Relaxed surfaces of NiPtSi2 (Pmn21)

Miller indices refer to the conventional cell with roughly a = 3.5 Å, b = 5.4 Å, c = 5.8 Å. A slab's termination, or an adsorbate's site, needn't be the most stable one. Unless it was free, the lattice is the bulk crystal's, which may come from another functional.

A (101) slab (8 Ni, 8 Pt and 16 Si atoms), relaxed in r2SCAN with the first 12 atoms held:
32
Lattice="5.3613 0 0 0 6.7745 0 0 0 25.1855" pbc="T T F"
Pt 3.994 0.748 10.895
Pt 1.367 4.135 10.895
Ni 1.338 1.336 11.249
Ni 4.024 4.723 11.249
Si 3.094 2.733 12.089
Si 2.267 6.121 12.089
Si 4.96 1.019 13.096
Si 0.401 4.406 13.096
Pt 1.367 2.334 13.888
Pt 3.994 5.721 13.888
Ni 4.024 2.922 14.242
Ni 1.338 6.309 14.242
Si 0.475 1.04 7.186
Si 4.887 4.427 7.186
Pt 4.034 2.333 8.008
Pt 1.327 5.721 8.008
Ni 1.292 2.966 8.328
Ni 4.069 6.354 8.328
Si 2.288 0.996 9.009
Si 3.074 4.383 9.009
Si 4.998 2.791 10.103
Si 0.363 6.178 10.103
Si 3.04 0.941 15.049
Si 2.321 4.328 15.049
Si 0.379 2.75 16.162
Si 4.982 6.137 16.162
Pt 1.402 0.699 16.92
Pt 3.959 4.086 16.92
Ni 4.011 1.35 17.02
Ni 1.35 4.737 17.02
Si 2.238 2.767 17.954
Si 3.124 6.154 17.954

A (001) slab (12 Ni, 12 Pt and 24 Si atoms), relaxed in r2SCAN with the first 22 atoms held:
48
Lattice="5.3613 0 0 0 6.9866 0 0 0 30.6829" pbc="T T F"
Si 0.401 1.747 11.964
Si 0.401 5.24 11.964
Si 2.267 0 12.914
Si 2.267 3.493 12.914
Pt 3.994 1.747 13.5
Pt 3.994 5.24 13.5
Ni 1.338 1.747 14.186
Ni 1.338 5.24 14.186
Si 4.96 0 14.866
Si 4.96 3.493 14.866
Si 3.094 1.747 15.816
Si 3.094 5.24 15.816
Pt 1.367 0 16.402
Pt 1.367 3.493 16.402
Ni 4.024 0 17.088
Ni 4.024 3.493 17.088
Si 0.401 1.747 17.769
Si 0.401 5.24 17.769
Si 2.267 0 18.719
Si 2.267 3.493 18.719
Pt 3.994 1.747 19.304
Pt 3.994 5.24 19.304
Si 2.387 0 6.903
Si 2.865 3.493 7.195
Pt 4.067 1.482 7.849
Pt 4.067 5.504 7.847
Si 0.502 6.985 8.333
Ni 1.477 2.085 8.385
Ni 1.476 4.898 8.385
Si 5.034 3.492 8.927
Si 3.144 1.714 10.026
Si 3.143 5.271 10.024
Pt 1.362 0 10.612
Pt 1.414 3.492 10.653
Ni 4.062 3.493 11.256
Ni 4.012 6.985 11.366
Ni 1.337 1.747 19.925
Ni 1.314 5.239 19.933
Si 5.131 0.003 20.593
Si 5.127 3.489 20.594
Si 3.241 1.748 21.707
Si 2.81 5.241 21.693
Pt 1.413 0.261 22.326
Pt 1.413 3.236 22.324
Ni 4.18 3.743 22.67
Ni 4.18 6.739 22.669
Si 0.498 5.241 23.307
Si 5.107 1.748 23.449

A (111) slab (8 Ni, 8 Pt and 16 Si atoms), relaxed in r2SCAN with the first 14 atoms held:
32
Lattice="6.399 0 0 1.907 6.5005 0 0 0 24.3789" pbc="T T F"
Si 2.249 2.279 10.489
Pt 0.486 0.637 10.709
Si 3.874 5.332 10.88
Si 6.392 6.381 10.911
Ni 1.464 4.493 11.033
Si 6.131 2.927 11.314
Pt 3.73 3.215 12.042
Ni 2.752 0.585 12.337
Si 0.342 0.961 13.102
Pt 6.885 5.82 13.323
Si 1.967 4.014 13.493
Si 4.485 5.063 13.524
Ni 5.956 3.175 13.646
Si 4.224 1.609 13.927
Ni 6.243 2.832 7.707
Si 4.036 3.43 7.891
Si 6.332 0.676 8.136
Si 3.966 0.13 8.238
Pt 2.258 1.744 8.225
Si 1.585 4.107 8.61
Ni 3.336 5.544 8.561
Pt 5.644 4.565 9.455
Ni 4.663 1.897 9.737
Pt 1.839 1.919 14.618
Ni 2.747 5.765 14.845
Si 6.749 6.256 15.788
Pt 4.937 4.638 15.928
Ni 4.168 2.003 16.107
Si 2.598 3.797 16.142
Si 6.619 3.078 16.39
Si 2.474 0.414 16.576
Pt 6.578 0.841 16.878

A (120) slab (10 Ni, 10 Pt and 20 Si atoms), relaxed in r2SCAN:
40
Lattice="5.8043 0 0 0 8.8066 0 0 0 24.4457" pbc="T T F"
Si 4.882 2.804 7.346
Si 3.604 7.398 7.264
Pt 4.016 5.048 7.582
Ni 4.724 0.572 7.656
Pt 0.992 1.938 8.58
Ni 1.973 6.447 8.649
Si 0.685 8.311 8.624
Si 2.343 3.922 8.67
Si 5.559 5.927 9.04
Si 3.343 1.497 9.13
Ni 4.669 3.416 9.678
Pt 4.148 7.805 9.704
Pt 1.106 4.749 10.637
Ni 1.87 0.334 10.663
Si 0.564 2.302 10.913
Si 2.514 6.706 10.956
Si 3.394 4.189 11.388
Si 5.52 8.627 11.391
Pt 4.063 1.732 11.638
Ni 4.702 6.107 11.731
Ni 1.799 3.101 12.715
Pt 1.161 7.476 12.807
Si 2.618 0.581 13.055
Si 0.492 5.018 13.057
Si 5.416 2.501 13.489
Si 3.467 6.906 13.533
Ni 4.772 0.066 13.783
Pt 4.008 4.458 13.809
Pt 1.246 1.403 14.741
Ni 1.767 5.792 14.767
Si 0.44 7.71 15.316
Si 2.657 3.28 15.406
Si 3.588 0.896 15.822
Ni 4.875 2.76 15.797
Si 5.245 5.286 15.776
Pt 3.894 7.269 15.866
Ni 1.822 8.635 16.79
Pt 1.114 4.159 16.863
Si 1.98 6.403 17.1
Si 0.702 1.81 17.182
